Relaxed point defects in AgPS3 (P42/mnm)

Each is one defect in a periodic cell, named by the atoms that it adds and removes. Nearby atoms may have rearranged, and its site needn't be the most stable one. Unless it was free, the lattice is the bulk crystal's, which may come from another functional.

Si in place of one P atom (Ag16P15S48Si, charge -1), relaxed in r2SCAN+rVV10:
80
Lattice="10.6962 0 0 0 10.6962 0 0 0 16.2956" pbc="T T T"
S 6.47 1.077 0.003
S 4.244 4.242 0.001
S 9.619 4.227 0.003
S 1.078 6.469 0.002
S 6.454 6.453 0.001
S 4.227 9.619 0.003
Si 0.004 0.002 1.424
P 5.349 0 1.447
P 0.002 5.348 1.446
P 5.349 5.347 1.436
S 4.124 1.245 2.418
S 9.382 1.312 2.371
S 1.248 4.121 2.414
S 6.59 4.107 2.395
S 4.11 6.586 2.398
S 9.453 6.573 2.417
S 1.316 9.38 2.368
S 6.575 9.449 2.415
Ag 8.076 0.039 4.044
Ag 10.657 2.622 4.043
Ag 0.041 8.081 4.044
Ag 2.618 10.655 4.045
Ag 5.366 2.672 4.085
Ag 8.026 5.331 4.083
Ag 2.667 5.365 4.085
Ag 5.33 8.03 4.085
S 1.459 1.46 5.72
S 3.932 3.933 5.748
S 6.763 6.764 5.747
S 9.238 9.238 5.721
S 6.79 1.429 5.761
S 9.268 3.908 5.761
S 1.428 6.791 5.76
S 3.908 9.269 5.763
P 2.687 2.688 6.701
P 8.023 2.674 6.719
P 2.673 8.024 6.719
P 8.009 8.009 6.7
S 3.787 1.583 8.144
S 1.583 3.787 8.142
S 9.113 6.908 8.143
S 6.91 9.113 8.141
S 9.126 1.57 8.156
S 6.92 3.776 8.161
S 3.776 6.92 8.163
S 1.57 9.126 8.155
P 2.686 2.685 9.577
P 8.026 2.67 9.59
P 2.671 8.025 9.59
P 8.011 8.009 9.576
S 3.927 3.927 10.542
S 6.77 6.769 10.542
S 9.244 9.244 10.549
S 6.79 1.426 10.554
S 1.452 1.452 10.55
S 9.27 3.905 10.554
S 1.427 6.789 10.554
S 3.906 9.269 10.554
Ag 2.661 0.01 12.239
Ag 0.008 2.659 12.241
Ag 5.356 2.674 12.214
Ag 8.022 5.339 12.214
Ag 2.677 5.356 12.215
Ag 5.34 8.019 12.215
Ag 10.686 8.033 12.239
Ag 8.035 10.686 12.239
S 9.453 1.24 13.874
S 4.127 1.254 13.891
S 1.252 4.128 13.89
S 6.585 4.111 13.898
S 4.109 6.587 13.901
S 9.441 6.569 13.892
S 6.568 9.443 13.89
S 1.239 9.455 13.871
P 0.002 0.002 14.892
P 5.348 0 14.864
P -0.001 5.349 14.864
P 5.348 5.349 14.868
S 1.128 1.128 16.218
S 9.573 9.571 16.219

Si in place of one P atom (Ag16P15S48Si, charge +1), loosely relaxed in r2SCAN+rVV10:
80
Lattice="10.6962 0 0 0 10.6962 0 0 0 16.2956" pbc="T T T"
Si 0.003 10.694 1.161
P 0.003 5.348 1.387
P 5.351 5.346 1.408
P 5.35 10.695 1.387
S 4.049 1.203 2.338
S 1.208 4.048 2.337
S 9.495 6.648 2.338
S 6.65 9.49 2.337
S 6.59 4.108 2.384
S 4.113 6.584 2.386
S 9.924 0.775 2.987
S 0.773 9.925 2.991
Ag 5.246 2.701 3.989
Ag 2.699 5.246 3.99
Ag 7.997 5.451 3.99
Ag 5.451 7.998 3.99
Ag 2.947 0.093 4.244
Ag 0.089 2.95 4.239
Ag 10.605 7.751 4.243
Ag 7.749 10.611 4.238
S 1.497 1.502 5.766
S 6.686 1.524 5.751
S 3.967 3.967 5.76
S 9.176 4.012 5.752
S 1.522 6.687 5.751
S 6.73 6.73 5.759
S 4.011 9.176 5.751
S 9.194 9.2 5.765
P 2.736 2.738 6.746
P 7.969 2.729 6.713
P 2.728 7.97 6.713
P 7.959 7.961 6.747
S 9.092 1.606 8.11
S 1.606 9.091 8.111
S 3.832 1.621 8.161
S 1.622 3.835 8.161
S 6.885 3.812 8.157
S 3.812 6.885 8.158
S 9.076 6.865 8.161
S 6.862 9.075 8.161
P 2.709 2.709 9.592
P 8.002 2.694 9.571
P 2.696 8 9.571
P 7.987 7.987 9.592
S 6.759 1.446 10.517
S 1.455 1.454 10.514
S 9.25 3.938 10.517
S 1.448 6.756 10.517
S 3.94 9.248 10.517
S 9.241 9.242 10.514
S 3.942 3.94 10.574
S 6.756 6.754 10.572
Ag 2.73 0.024 12.145
Ag 0.022 2.722 12.147
Ag 10.669 7.964 12.144
Ag 7.973 10.674 12.147
Ag 5.358 2.671 12.226
Ag 8.025 5.34 12.226
Ag 2.676 5.358 12.227
Ag 5.339 8.018 12.226
S 9.456 1.24 13.771
S 1.24 9.455 13.761
S 4.095 1.231 13.876
S 1.229 4.098 13.872
S 6.594 4.103 13.896
S 4.103 6.593 13.899
S 9.464 6.601 13.877
S 6.598 9.466 13.872
P 0.002 10.694 14.705
P 5.348 -0.001 14.824
P 0 5.348 14.824
P 5.349 5.347 14.848
S 1.144 1.133 16.142
S 9.563 9.553 16.142
S 6.42 1.139 16.269
S 4.246 4.243 16.284
S 9.558 4.276 16.27
S 1.142 6.419 16.269
S 6.453 6.45 16.283
S 4.278 9.555 16.27
